Relaxed structures: LaRh2Pt3

In LaRh2Pt3, a fraction x of the La atoms was replaced by Nd. Every composition used one cell of 12 atoms with 2 of these sites, and the atoms and the lattice relaxed.

LaRh2Pt3 (Cmmm), relaxed in PBEsol (VASP):
{"group": "Cmmm", "cell": {"a": 5.292, "b": 9.289, "c": 4.322}, "sites": [["La", "2a", 0, 0, 0], ["Pt", "2c", 0, 0.5, 0.5], ["Pt", "4i", 0, 0.3302, 0], ["Rh", "4f", 0.25, 0.25, 0.5]]}

LaNdRh4Pt6 (Immm), spin-polarized, relaxed in r2SCAN (our DFT code):
{"group": "Immm", "cell": {"a": 5.307, "b": 8.702, "c": 9.333}, "sites": [["La", "2d", 0, 0.5, 0], ["Nd", "2a", 0, 0, 0], ["Pt", "4h", 0, 0.2486, 0.5], ["Pt", "4i", 0, 0, 0.3279], ["Pt", "4j", 0, 0.5, 0.3329], ["Rh", "8k", 0.25, 0.25, 0.25]]}

NdRh2Pt3 (Cmmm), spin-polarized, relaxed in PBEsol (VASP):
{"group": "Cmmm", "cell": {"a": 5.239, "b": 9.204, "c": 4.325}, "sites": [["Nd", "2a", 0, 0, 0], ["Pt", "2c", 0, 0.5, 0.5], ["Pt", "4i", 0, 0.3303, 0], ["Rh", "4f", 0.25, 0.25, 0.5]]}

NdRh2Pt3 (Cmmm), spin-polarized, relaxed in r2SCAN (our DFT code):
{"group": "Cmmm", "cell": {"a": 5.283, "b": 9.289, "c": 4.354}, "sites": [["Nd", "2a", 0, 0, 0], ["Pt", "2c", 0, 0.5, 0.5], ["Pt", "4i", 0, 0.3302, 0], ["Rh", "4f", 0.25, 0.25, 0.5]]}
